Relaxed structures from a DFT study of these cases:
- a 2-atom Bi cluster on bare cubic TaN(100), distorted
- a single Bi adatom on bare cubic TaN(100), distorted
- a 3-atom Bi cluster on bare cubic TaN(100), distorted
- a 4-atom Bi cluster on bare cubic TaN(100), distorted
- a 5-atom Bi cluster on bare cubic TaN(100), distorted
- a 6-atom Bi cluster on bare cubic TaN(100), distorted

They can include metastable forms and reference structures, such as a clean host or a free molecule. Learned potentials proposed many of the starting structures, and made any amorphous part.

A slab (Bi3N48Ta48), relaxed in PBEsol with the first 32 atoms held:
99
Lattice="12.4087 0 0 0 12.4087 0 0 0 23.4" pbc="T T F"
N 0 0 2
N 3.102 0 2
N 6.204 0 2
N 9.307 0 2
Ta 1.551 1.551 2
Ta 4.653 1.551 2
Ta 7.755 1.551 2
Ta 10.858 1.551 2
N 0 3.102 2
N 3.102 3.102 2
N 6.204 3.102 2
N 9.307 3.102 2
Ta 1.551 4.653 2
Ta 4.653 4.653 2
Ta 7.755 4.653 2
Ta 10.858 4.653 2
N 0 6.204 2
N 3.102 6.204 2
N 6.204 6.204 2
N 9.307 6.204 2
Ta 1.551 7.755 2
Ta 4.653 7.755 2
Ta 7.755 7.755 2
Ta 10.858 7.755 2
N 0 9.306 2
N 3.102 9.306 2
N 6.204 9.306 2
N 9.307 9.306 2
Ta 1.551 10.858 2
Ta 4.653 10.858 2
Ta 7.755 10.858 2
Ta 10.858 10.858 2
Ta 2.943 0 4.132
Ta 9.133 0 4.129
N 4.633 1.379 4.122
N 10.83 1.381 4.112
N 1.551 1.72 4.121
N 7.761 1.728 4.116
Ta 9.458 3.106 4.144
N 1.55 4.488 4.1
N 7.75 4.479 4.11
N 4.657 4.812 4.069
N 10.858 4.828 4.11
Ta 2.953 6.204 4.119
Ta 9.151 6.204 4.141
N 4.656 7.597 4.07
N 10.858 7.581 4.11
N 1.551 7.921 4.1
N 7.751 7.931 4.111
Ta 9.458 9.303 4.143
N 1.55 10.689 4.121
N 7.761 10.68 4.116
N 4.633 11.03 4.123
N 10.831 11.028 4.112
Ta 0.102 0 4.198
Ta 6.325 0 4.191
Ta 3.247 3.12 4.155
Ta 6.062 3.112 4.234
Ta 12.288 3.116 4.216
Ta 0.156 6.205 4.234
Ta 6.311 6.205 4.203
Ta 3.247 9.29 4.154
Ta 6.061 9.298 4.232
Ta 12.288 9.293 4.217
Ta 1.466 1.496 6.204
Ta 7.69 1.544 6.2
Ta 10.917 1.546 6.199
Ta 4.725 1.582 6.207
Ta 10.877 4.597 6.197
Ta 7.711 4.655 6.193
N 3.159 6.205 6.248
Ta 7.711 7.753 6.194
Ta 10.879 7.812 6.197
Ta 4.725 10.828 6.206
Ta 1.468 10.914 6.203
Ta 7.691 10.866 6.199
Ta 10.917 10.863 6.199
Ta 4.687 4.585 6.325
Ta 1.5 4.773 6.346
Ta 1.498 7.636 6.346
Ta 4.687 7.826 6.324
N 3.096 0 6.389
N 9.282 0 6.414
N 3.073 3.057 6.355
N 9.314 3.079 6.444
N 9.274 6.204 6.417
N 9.314 9.33 6.443
N 3.073 9.353 6.353
N 0.02 3.108 6.547
N 6.208 6.205 6.46
N 12.262 6.204 6.476
N 0.021 9.301 6.547
N 6.191 0.001 6.592
N 12.363 0 6.639
N 6.25 3.087 6.587
N 6.251 9.322 6.584
Bi 1.488 6.2 9.087
Bi 4.162 4.732 9.239
Bi 4.152 7.689 9.235

A slab (Bi3N48Ta48, net moment 0.3 μB), relaxed in PBEsol with the first 32 atoms held:
99
Lattice="12.4087 0 0 0 12.4087 0 0 0 23.4" pbc="T T F"
N 0 0 2
N 3.102 0 2
N 6.204 0 2
N 9.307 0 2
Ta 1.551 1.551 2
Ta 4.653 1.551 2
Ta 7.755 1.551 2
Ta 10.858 1.551 2
N 0 3.102 2
N 3.102 3.102 2
N 6.204 3.102 2
N 9.307 3.102 2
Ta 1.551 4.653 2
Ta 4.653 4.653 2
Ta 7.755 4.653 2
Ta 10.858 4.653 2
N 0 6.204 2
N 3.102 6.204 2
N 6.204 6.204 2
N 9.307 6.204 2
Ta 1.551 7.755 2
Ta 4.653 7.755 2
Ta 7.755 7.755 2
Ta 10.858 7.755 2
N 0 9.306 2
N 3.102 9.306 2
N 6.204 9.306 2
N 9.307 9.306 2
Ta 1.551 10.858 2
Ta 4.653 10.858 2
Ta 7.755 10.858 2
Ta 10.858 10.858 2
Ta 2.949 0 4.143
Ta 9.14 0 4.103
N 4.652 1.376 4.121
N 10.856 1.388 4.094
N 1.559 1.723 4.118
N 7.761 1.717 4.115
Ta 3.27 3.095 4.132
Ta 9.466 3.092 4.13
N 1.568 4.477 4.117
N 7.763 4.483 4.122
N 4.638 4.822 4.109
N 10.847 4.824 4.123
Ta 2.941 6.204 4.136
Ta 9.153 6.204 4.133
N 4.638 7.587 4.109
N 10.847 7.585 4.123
N 1.568 7.932 4.117
N 7.763 7.925 4.122
Ta 3.27 9.313 4.132
Ta 9.466 9.317 4.13
N 1.559 10.685 4.118
N 7.761 10.691 4.115
N 4.652 11.033 4.121
N 10.856 11.02 4.093
Ta 0.1 0 4.236
Ta 6.091 3.089 4.213
Ta 12.283 3.097 4.227
Ta 0.118 6.204 4.208
Ta 6.318 6.204 4.209
Ta 6.091 9.319 4.213
Ta 12.283 9.312 4.227
Ta 6.336 0 4.254
N 9.337 0 6.195
Ta 1.495 1.517 6.206
Ta 4.716 1.549 6.208
Ta 10.939 4.626 6.207
Ta 1.482 4.686 6.204
Ta 4.721 4.667 6.197
Ta 7.667 4.724 6.211
Ta 1.482 7.722 6.203
Ta 4.721 7.741 6.197
Ta 7.667 7.684 6.21
Ta 10.939 7.783 6.207
Ta 1.495 10.892 6.205
Ta 4.716 10.86 6.208
Ta 7.686 1.481 6.3
Ta 10.93 1.608 6.294
N 9.295 3.156 6.301
N 9.295 9.253 6.301
Ta 10.93 10.801 6.294
Ta 7.686 10.928 6.3
N 3.085 0 6.436
N 3.124 3.102 6.386
N 3.085 6.204 6.42
N 9.304 6.204 6.386
N 3.124 9.306 6.386
N 6.216 3.11 6.544
N 6.216 9.299 6.544
N 6.145 0 6.641
N 12.386 0 6.566
N 0.064 3.116 6.593
N 12.389 6.204 6.625
N 0.064 9.293 6.593
N 6.159 6.204 6.668
Bi 9.324 1.612 8.902
Bi 9.324 10.796 8.902
Bi 9.617 0 11.304

A slab (Bi3N48Ta48, net moment 0.1 μB), relaxed in r2SCAN+rVV10 with the first 32 atoms held:
99
Lattice="12.4087 0 0 0 12.4087 0 0 0 23.4" pbc="T T F"
N 0 0 2
N 3.102 0 2
N 6.204 0 2
N 9.307 0 2
Ta 1.551 1.551 2
Ta 4.653 1.551 2
Ta 7.755 1.551 2
Ta 10.858 1.551 2
N 0 3.102 2
N 3.102 3.102 2
N 6.204 3.102 2
N 9.307 3.102 2
Ta 1.551 4.653 2
Ta 4.653 4.653 2
Ta 7.755 4.653 2
Ta 10.858 4.653 2
N 0 6.204 2
N 3.102 6.204 2
N 6.204 6.204 2
N 9.307 6.204 2
Ta 1.551 7.755 2
Ta 4.653 7.755 2
Ta 7.755 7.755 2
Ta 10.858 7.755 2
N 0 9.306 2
N 3.102 9.306 2
N 6.204 9.306 2
N 9.307 9.306 2
Ta 1.551 10.858 2
Ta 4.653 10.858 2
Ta 7.755 10.858 2
Ta 10.858 10.858 2
N 4.662 1.365 4.05
Ta 9.139 0.007 4.116
N 10.848 1.384 4.136
N 1.594 1.732 4.107
N 7.755 1.732 4.103
Ta 9.439 3.096 4.131
N 1.579 4.465 4.119
N 4.592 4.849 4.107
N 10.844 4.826 4.139
Ta 9.153 6.211 4.112
N 4.59 7.572 4.118
N 7.755 7.927 4.134
N 1.576 7.958 4.1
Ta 9.441 9.312 4.13
N 1.584 10.682 4.125
N 7.757 10.686 4.095
N 10.844 11.033 4.121
N 4.666 11.055 4.054
Ta 0.147 0.004 4.199
Ta 2.943 -0.001 4.165
Ta 3.309 3.092 4.163
Ta 6.053 3.091 4.232
Ta 12.312 3.099 4.235
N 7.759 4.494 4.156
Ta 0.134 6.209 4.191
Ta 2.87 6.211 4.157
Ta 6.287 6.206 4.227
N 10.845 7.59 4.166
Ta 3.306 9.332 4.165
Ta 6.047 9.326 4.23
Ta 12.304 9.313 4.242
Ta 6.367 0.004 4.282
Ta 1.423 1.595 6.218
Ta 10.955 1.651 6.23
Ta 1.45 4.578 6.223
Ta 10.976 4.553 6.23
Ta 4.755 4.726 6.218
Ta 7.637 4.754 6.243
Ta 4.754 7.678 6.223
Ta 7.633 7.65 6.232
Ta 1.454 7.806 6.21
Ta 10.968 7.835 6.24
Ta 10.953 10.748 6.22
Ta 1.427 10.811 6.226
N 3.031 0 6.34
N 9.375 0.001 6.286
N 6.008 -0.001 6.413
Ta 7.655 1.387 6.39
Ta 4.673 1.623 6.351
N 3.092 3.142 6.408
N 9.321 3.114 6.369
N 3.063 6.201 6.38
N 9.303 6.204 6.364
N 3.09 9.263 6.405
N 9.319 9.293 6.362
Ta 4.67 10.786 6.354
Ta 7.656 11.023 6.385
N 6.267 3.122 6.508
N 6.265 9.289 6.499
N 12.383 6.198 6.564
N 12.372 12.406 6.559
N 0.022 9.296 6.825
N 0.017 3.101 6.855
N 6.172 6.204 6.873
Bi 7.77 12.395 9.133
Bi 5.064 1.481 9.29
Bi 5.051 10.927 9.294

A slab (Bi3N48Ta48), relaxed in RPBE with the first 32 atoms held:
99
Lattice="12.4087 0 0 0 12.4087 0 0 0 23.4" pbc="T T F"
N 0 0 2
N 3.102 0 2
N 6.204 0 2
N 9.307 0 2
Ta 1.551 1.551 2
Ta 4.653 1.551 2
Ta 7.755 1.551 2
Ta 10.858 1.551 2
N 0 3.102 2
N 3.102 3.102 2
N 6.204 3.102 2
N 9.307 3.102 2
Ta 1.551 4.653 2
Ta 4.653 4.653 2
Ta 7.755 4.653 2
Ta 10.858 4.653 2
N 0 6.204 2
N 3.102 6.204 2
N 6.204 6.204 2
N 9.307 6.204 2
Ta 1.551 7.755 2
Ta 4.653 7.755 2
Ta 7.755 7.755 2
Ta 10.858 7.755 2
N 0 9.306 2
N 3.102 9.306 2
N 6.204 9.306 2
N 9.307 9.306 2
Ta 1.551 10.858 2
Ta 4.653 10.858 2
Ta 7.755 10.858 2
Ta 10.858 10.858 2
N 4.669 1.38 4.092
N 7.748 1.713 4.129
N 7.749 10.695 4.129
N 4.669 11.028 4.092
Ta 0.123 0 4.243
Ta 2.974 0 4.212
Ta 9.155 0 4.178
N 10.846 1.393 4.168
N 1.579 1.709 4.158
Ta 3.276 3.085 4.219
Ta 9.421 3.093 4.185
N 1.57 4.479 4.151
N 7.757 4.501 4.182
N 4.61 4.823 4.157
N 10.848 4.805 4.183
Ta 0.116 6.204 4.239
Ta 2.908 6.204 4.207
Ta 9.18 6.205 4.161
N 4.61 7.586 4.157
N 10.85 7.603 4.183
N 1.569 7.929 4.151
N 7.756 7.908 4.181
Ta 3.275 9.324 4.218
Ta 9.422 9.315 4.184
N 1.579 10.699 4.158
N 10.846 11.015 4.168
Ta 6.346 -0.001 4.333
Ta 6.069 3.083 4.292
Ta 12.32 3.097 4.268
Ta 6.285 6.204 4.254
Ta 6.07 9.326 4.293
Ta 12.32 9.311 4.268
Ta 1.439 1.615 6.311
Ta 10.959 1.648 6.312
Ta 1.46 4.587 6.308
Ta 10.966 4.572 6.318
Ta 4.742 4.725 6.309
Ta 7.653 4.746 6.316
Ta 4.742 7.684 6.307
Ta 7.654 7.663 6.316
Ta 1.46 7.821 6.308
Ta 10.966 7.836 6.318
Ta 1.44 10.793 6.311
Ta 10.959 10.759 6.312
N 3.037 0 6.432
N 9.39 0 6.392
N 6.052 0 6.517
Ta 7.688 1.415 6.473
Ta 4.671 1.613 6.46
N 3.097 3.144 6.525
N 9.31 3.115 6.475
N 3.06 6.204 6.494
N 9.323 6.204 6.46
N 3.096 9.264 6.525
N 9.31 9.293 6.476
Ta 4.671 10.795 6.461
Ta 7.687 10.993 6.473
N 6.261 3.129 6.608
N 6.261 9.279 6.609
N 12.394 -0.001 6.658
N 12.394 6.204 6.676
N 0.011 3.111 6.982
N 6.184 6.205 6.974
N 0.01 9.297 6.982
Bi 7.806 0 9.281
Bi 5.059 1.499 9.459
Bi 5.059 10.91 9.459

A slab (Bi3N48Ta48, net moment 0.9 μB), relaxed in r2SCAN+rVV10 with the first 32 atoms held:
99
Lattice="12.4087 0 0 0 12.4087 0 0 0 23.4" pbc="T T F"
N 0 0 2
N 3.102 0 2
N 6.204 0 2
N 9.307 0 2
Ta 1.551 1.551 2
Ta 4.653 1.551 2
Ta 7.755 1.551 2
Ta 10.858 1.551 2
N 0 3.102 2
N 3.102 3.102 2
N 6.204 3.102 2
N 9.307 3.102 2
Ta 1.551 4.653 2
Ta 4.653 4.653 2
Ta 7.755 4.653 2
Ta 10.858 4.653 2
N 0 6.204 2
N 3.102 6.204 2
N 6.204 6.204 2
N 9.307 6.204 2
Ta 1.551 7.755 2
Ta 4.653 7.755 2
Ta 7.755 7.755 2
Ta 10.858 7.755 2
N 0 9.306 2
N 3.102 9.306 2
N 6.204 9.306 2
N 9.307 9.306 2
Ta 1.551 10.858 2
Ta 4.653 10.858 2
Ta 7.755 10.858 2
Ta 10.858 10.858 2
N 4.645 1.369 4.147
N 10.876 1.395 4.103
N 7.775 1.677 4.13
N 1.573 1.78 4.108
Ta 3.318 3.102 4.139
Ta 9.459 3.099 4.103
N 1.586 4.481 4.14
N 4.607 4.844 4.104
Ta 2.895 6.232 4.12
Ta 9.163 6.223 4.123
N 4.62 7.58 4.134
N 10.848 7.638 4.123
N 7.747 7.934 4.104
N 1.556 7.966 4.115
Ta 3.304 9.326 4.137
Ta 9.453 9.373 4.086
N 7.704 10.714 4.101
N 10.93 11.008 4.129
N 4.631 11.069 4.106
Ta 9.2 12.355 4.137
Ta 0.171 0.014 4.181
Ta 2.906 0.025 4.154
Ta 6.082 3.087 4.218
N 7.765 4.496 4.155
N 10.848 4.841 4.153
Ta 6.298 6.204 4.247
Ta 6.05 9.329 4.201
N 1.575 10.681 4.152
Ta 6.32 0.01 4.343
Ta 12.278 3.113 4.294
Ta 0.132 6.232 4.255
Ta 12.281 9.326 4.362
N 9.188 9.236 6.141
Ta 4.784 1.504 6.245
Ta 1.516 1.59 6.194
Ta 1.459 4.673 6.222
Ta 4.752 4.674 6.209
Ta 7.639 4.734 6.243
Ta 7.614 7.616 6.233
Ta 1.456 7.744 6.222
Ta 4.73 7.658 6.225
Ta 1.477 10.853 6.239
Ta 4.764 10.881 6.214
N 9.261 3.168 6.252
Ta 10.945 4.559 6.259
N 9.283 6.205 6.349
Ta 7.725 10.902 6.306
N 9.365 12.365 6.28
N 0.027 0.042 6.417
N 3.085 0.006 6.407
Ta 7.75 1.432 6.369
Ta 10.933 1.679 6.368
N 3.151 3.105 6.384
N 3.063 6.196 6.415
Ta 10.9 7.937 6.358
N 3.143 9.304 6.364
N 6.188 9.269 6.515
Ta 10.905 10.774 6.506
N 6.247 3.087 6.566
N 12.337 6.228 6.595
N 0.102 3.118 6.696
N 0.119 9.302 6.729
N 6.147 6.171 6.848
N 6.191 12.387 6.775
Bi 9.265 9.59 8.811
Bi 9.502 1.813 8.973
Bi 11.187 11.763 9.359

A slab (Bi3N48Ta48, net moment 0.5 μB), relaxed in RPBE with the first 32 atoms held:
99
Lattice="12.4087 0 0 0 12.4087 0 0 0 23.4" pbc="T T F"
N 0 0 2
N 3.102 0 2
N 6.204 0 2
N 9.307 0 2
Ta 1.551 1.551 2
Ta 4.653 1.551 2
Ta 7.755 1.551 2
Ta 10.858 1.551 2
N 0 3.102 2
N 3.102 3.102 2
N 6.204 3.102 2
N 9.307 3.102 2
Ta 1.551 4.653 2
Ta 4.653 4.653 2
Ta 7.755 4.653 2
Ta 10.858 4.653 2
N 0 6.204 2
N 3.102 6.204 2
N 6.204 6.204 2
N 9.307 6.204 2
Ta 1.551 7.755 2
Ta 4.653 7.755 2
Ta 7.755 7.755 2
Ta 10.858 7.755 2
N 0 9.306 2
N 3.102 9.306 2
N 6.204 9.306 2
N 9.307 9.306 2
Ta 1.551 10.858 2
Ta 4.653 10.858 2
Ta 7.755 10.858 2
Ta 10.858 10.858 2
Ta 9.168 0 4.148
N 10.864 1.401 4.139
N 10.864 11.007 4.139
Ta 2.952 0 4.186
N 4.658 1.375 4.174
N 1.556 1.716 4.179
N 7.75 1.7 4.164
Ta 3.266 3.089 4.182
Ta 9.441 3.089 4.173
N 1.563 4.475 4.175
N 7.757 4.496 4.18
N 4.62 4.811 4.158
N 10.848 4.809 4.181
Ta 2.929 6.204 4.18
Ta 9.164 6.204 4.171
N 4.62 7.598 4.157
N 10.848 7.599 4.181
N 1.562 7.933 4.176
N 7.757 7.912 4.18
Ta 3.266 9.32 4.182
Ta 9.442 9.318 4.173
N 1.556 10.692 4.178
N 7.751 10.707 4.164
N 4.658 11.033 4.177
Ta 0.098 0 4.312
Ta 6.092 3.092 4.284
Ta 12.295 3.094 4.326
Ta 0.112 6.204 4.272
Ta 6.28 6.204 4.265
Ta 6.092 9.317 4.283
Ta 12.295 9.314 4.327
Ta 6.325 -0.001 4.366
N 9.346 0 6.282
Ta 1.485 1.543 6.313
Ta 4.711 1.55 6.311
Ta 10.939 4.609 6.314
Ta 1.478 4.667 6.311
Ta 4.736 4.713 6.309
Ta 7.637 4.748 6.322
Ta 1.478 7.742 6.312
Ta 4.736 7.695 6.308
Ta 7.637 7.661 6.322
Ta 10.939 7.799 6.314
Ta 1.484 10.867 6.313
Ta 4.711 10.86 6.313
Ta 7.686 1.473 6.415
Ta 10.927 1.625 6.423
N 9.278 3.157 6.384
N 9.278 9.252 6.384
Ta 10.926 10.784 6.423
Ta 7.687 10.936 6.415
N 3.072 0 6.539
N 3.125 3.11 6.486
N 3.075 6.205 6.526
N 9.302 6.204 6.472
N 3.125 9.299 6.485
N 12.385 0 6.698
N 6.209 3.113 6.675
N 6.209 9.296 6.675
N 6.13 0 6.813
N 0.065 3.12 6.792
N 12.386 6.204 6.772
N 0.064 9.289 6.792
N 6.164 6.204 6.981
Bi 9.34 1.637 9.109
Bi 9.34 10.774 9.111
Bi 9.807 0 11.542

A slab (Bi4N48Ta48), relaxed in PBEsol with the first 32 atoms held:
100
Lattice="12.4087 0 0 0 12.4087 0 0 0 23.4" pbc="T T F"
N 0 0 2
N 3.102 0 2
N 6.204 0 2
N 9.307 0 2
Ta 1.551 1.551 2
Ta 4.653 1.551 2
Ta 7.755 1.551 2
Ta 10.858 1.551 2
N 0 3.102 2
N 3.102 3.102 2
N 6.204 3.102 2
N 9.307 3.102 2
Ta 1.551 4.653 2
Ta 4.653 4.653 2
Ta 7.755 4.653 2
Ta 10.858 4.653 2
N 0 6.204 2
N 3.102 6.204 2
N 6.204 6.204 2
N 9.307 6.204 2
Ta 1.551 7.755 2
Ta 4.653 7.755 2
Ta 7.755 7.755 2
Ta 10.858 7.755 2
N 0 9.306 2
N 3.102 9.306 2
N 6.204 9.306 2
N 9.307 9.306 2
Ta 1.551 10.858 2
Ta 4.653 10.858 2
Ta 7.755 10.858 2
Ta 10.858 10.858 2
Ta 6.368 0.002 4.121
N 4.679 1.38 4.12
N 10.856 1.389 4.117
N 1.57 1.72 4.105
N 7.764 1.713 4.082
Ta 3.293 3.102 4.148
Ta 6.053 3.102 4.139
N 1.57 4.483 4.105
N 7.764 4.491 4.082
N 4.679 4.824 4.12
N 10.855 4.815 4.117
Ta 6.368 6.202 4.121
N 4.661 7.593 4.114
N 10.867 7.581 4.112
N 1.547 7.915 4.111
N 7.76 7.931 4.113
Ta 12.264 9.306 4.144
N 1.547 10.698 4.111
N 7.76 10.682 4.113
N 4.661 11.02 4.114
N 10.867 11.031 4.112
Ta 0.15 0.003 4.152
Ta 2.991 0.015 4.196
Ta 9.166 0.008 4.199
Ta 9.415 3.102 4.235
Ta 12.282 3.102 4.177
Ta 0.149 6.201 4.153
Ta 2.991 6.189 4.196
Ta 9.165 6.196 4.199
Ta 3.222 9.306 4.212
Ta 6.06 9.306 4.16
Ta 9.431 9.306 4.196
Ta 1.519 1.515 6.203
Ta 10.844 1.587 6.207
Ta 10.844 4.618 6.207
Ta 1.517 4.688 6.203
Ta 1.589 7.771 6.2
Ta 4.58 7.822 6.215
Ta 7.833 7.752 6.213
Ta 10.818 7.79 6.205
Ta 1.589 10.842 6.2
Ta 4.58 10.79 6.215
Ta 10.818 10.823 6.205
Ta 7.834 10.861 6.213
Ta 7.765 1.494 6.306
N 2.99 3.102 6.305
N 6.254 3.102 6.298
Ta 7.766 4.71 6.306
N 6.185 6.283 6.253
N 6.185 12.33 6.252
Ta 4.638 1.621 6.401
Ta 4.639 4.582 6.401
N 6.206 9.306 6.416
N 3.095 -0.001 6.488
N 9.292 3.102 6.537
N 12.402 3.102 6.508
N 3.095 6.204 6.487
N 9.361 6.208 6.524
N 12.402 6.237 6.458
N 12.398 9.306 6.48
N 9.361 12.405 6.524
N 12.402 12.376 6.457
N 3.051 9.306 6.635
N 9.309 9.306 6.633
Bi 6.354 0.826 8.874
Bi 3.839 3.102 8.94
Bi 6.354 5.376 8.875
Bi 6.186 3.101 10.825

A slab (Bi4N48Ta48), relaxed in PBEsol with the first 32 atoms held:
100
Lattice="12.4087 0 0 0 12.4087 0 0 0 23.4" pbc="T T F"
N 0 0 2
N 3.102 0 2
N 6.204 0 2
N 9.307 0 2
Ta 1.551 1.551 2
Ta 4.653 1.551 2
Ta 7.755 1.551 2
Ta 10.858 1.551 2
N 0 3.102 2
N 3.102 3.102 2
N 6.204 3.102 2
N 9.307 3.102 2
Ta 1.551 4.653 2
Ta 4.653 4.653 2
Ta 7.755 4.653 2
Ta 10.858 4.653 2
N 0 6.204 2
N 3.102 6.204 2
N 6.204 6.204 2
N 9.307 6.204 2
Ta 1.551 7.755 2
Ta 4.653 7.755 2
Ta 7.755 7.755 2
Ta 10.858 7.755 2
N 0 9.306 2
N 3.102 9.306 2
N 6.204 9.306 2
N 9.307 9.306 2
Ta 1.551 10.858 2
Ta 4.653 10.858 2
Ta 7.755 10.858 2
Ta 10.858 10.858 2
Ta 2.931 0.009 4.136
Ta 9.145 0.004 4.116
N 4.648 1.381 4.109
N 10.839 1.392 4.121
N 1.521 1.718 4.118
N 7.761 1.721 4.113
Ta 12.247 3.105 4.142
N 1.564 4.496 4.114
N 7.759 4.479 4.104
N 4.628 4.804 4.118
N 10.828 4.837 4.108
Ta 2.963 6.212 4.14
N 4.652 7.594 4.116
N 10.847 7.587 4.119
N 1.537 7.919 4.12
N 7.763 7.926 4.109
N 1.551 10.69 4.077
N 7.765 10.685 4.113
N 4.634 11.017 4.111
N 10.846 11.023 4.098
Ta 0.129 0.005 4.162
Ta 3.22 3.077 4.168
Ta 6.079 3.098 4.202
Ta 9.472 3.099 4.168
Ta 0.116 6.199 4.21
Ta 6.323 6.202 4.172
Ta 9.142 6.208 4.157
Ta 3.233 9.302 4.153
Ta 6.089 9.31 4.198
Ta 9.474 9.312 4.162
Ta 12.277 9.327 4.227
Ta 6.321 12.404 4.197
Ta 7.68 1.543 6.209
Ta 4.724 1.603 6.211
Ta 4.727 4.612 6.208
Ta 7.697 4.661 6.197
Ta 10.892 4.694 6.206
Ta 1.497 4.756 6.216
Ta 1.487 7.719 6.209
Ta 7.693 7.745 6.204
Ta 4.718 7.787 6.207
Ta 10.908 7.753 6.205
Ta 4.726 10.789 6.216
Ta 7.676 10.843 6.216
N 9.239 0.002 6.26
N 0.039 3.163 6.311
Ta 10.866 10.842 6.296
Ta 1.524 10.946 6.313
N 3.197 12.398 6.269
Ta 1.538 1.493 6.402
Ta 10.922 1.568 6.41
N 3.115 3.124 6.409
N 9.3 3.119 6.4
N 3.119 6.215 6.425
N 3.107 9.284 6.405
N 9.296 9.276 6.411
N 12.374 12.4 6.357
N 9.277 6.21 6.455
N 0.022 9.314 6.537
N 6.181 12.4 6.547
N 6.233 3.116 6.635
N 6.189 6.201 6.588
N 12.381 6.223 6.627
N 6.227 9.282 6.652
Bi 0.038 2.331 8.941
Bi 2.275 12.223 8.91
Bi 10.128 12.228 8.872
Bi 12.385 0.01 10.841

A slab (Bi4N48Ta48), relaxed in PBEsol with the first 32 atoms held:
100
Lattice="12.4087 0 0 0 12.4087 0 0 0 23.4" pbc="T T F"
N 0 0 2
N 3.102 0 2
N 6.204 0 2
N 9.307 0 2
Ta 1.551 1.551 2
Ta 4.653 1.551 2
Ta 7.755 1.551 2
Ta 10.858 1.551 2
N 0 3.102 2
N 3.102 3.102 2
N 6.204 3.102 2
N 9.307 3.102 2
Ta 1.551 4.653 2
Ta 4.653 4.653 2
Ta 7.755 4.653 2
Ta 10.858 4.653 2
N 0 6.204 2
N 3.102 6.204 2
N 6.204 6.204 2
N 9.307 6.204 2
Ta 1.551 7.755 2
Ta 4.653 7.755 2
Ta 7.755 7.755 2
Ta 10.858 7.755 2
N 0 9.306 2
N 3.102 9.306 2
N 6.204 9.306 2
N 9.307 9.306 2
Ta 1.551 10.858 2
Ta 4.653 10.858 2
Ta 7.755 10.858 2
Ta 10.858 10.858 2
N 4.644 1.379 4.068
N 10.854 1.389 4.121
N 1.552 1.729 4.11
N 7.763 1.728 4.098
Ta 3.282 3.119 4.136
Ta 6.031 3.115 4.144
N 1.547 4.494 4.072
N 7.762 4.488 4.067
N 4.657 4.802 4.138
N 10.848 4.839 4.104
Ta 2.975 6.185 4.139
N 4.655 7.598 4.07
N 10.85 7.588 4.117
N 1.567 7.922 4.107
N 7.755 7.94 4.104
N 1.569 10.683 4.12
N 7.756 10.693 4.123
N 4.646 11.035 4.111
N 10.846 11.037 4.122
Ta 0.123 0.004 4.197
Ta 2.951 0.007 4.154
Ta 6.328 0.019 4.219
Ta 9.159 0.002 4.162
Ta 9.449 3.117 4.167
Ta 12.292 3.123 4.215
Ta 0.147 6.203 4.211
Ta 6.329 6.194 4.159
Ta 9.135 6.211 4.167
Ta 3.265 9.297 4.164
Ta 6.064 9.293 4.225
Ta 9.454 9.323 4.155
Ta 12.288 9.31 4.191
Ta 1.458 1.462 6.212
Ta 7.774 1.465 6.205
Ta 10.893 1.547 6.205
Ta 10.902 4.607 6.197
Ta 1.464 7.757 6.21
Ta 7.741 7.77 6.203
Ta 10.903 7.758 6.199
Ta 4.701 10.824 6.204
Ta 10.91 10.817 6.214
Ta 1.474 10.87 6.202
Ta 7.699 10.867 6.206
Ta 4.69 1.658 6.309
N 3.105 3.134 6.269
N 6.207 3.152 6.296
Ta 1.571 4.697 6.306
Ta 7.689 4.705 6.306
N 3.143 6.185 6.272
N 6.134 6.159 6.294
Ta 4.695 7.752 6.303
N 9.32 3.085 6.428
N 9.328 6.215 6.418
N 3.08 9.326 6.41
N 3.084 12.384 6.399
N 0.012 3.083 6.534
N 12.365 6.197 6.548
N 9.319 9.303 6.469
N 6.178 12.403 6.528
N 9.309 12.379 6.481
N 0.004 9.297 6.631
N 6.234 9.322 6.564
N 12.37 12.39 6.626
Ta 4.648 4.65 6.95
Bi 4.668 2.509 9.158
Bi 2.49 4.696 9.159
Bi 6.845 4.701 9.162
Bi 4.656 6.859 9.159
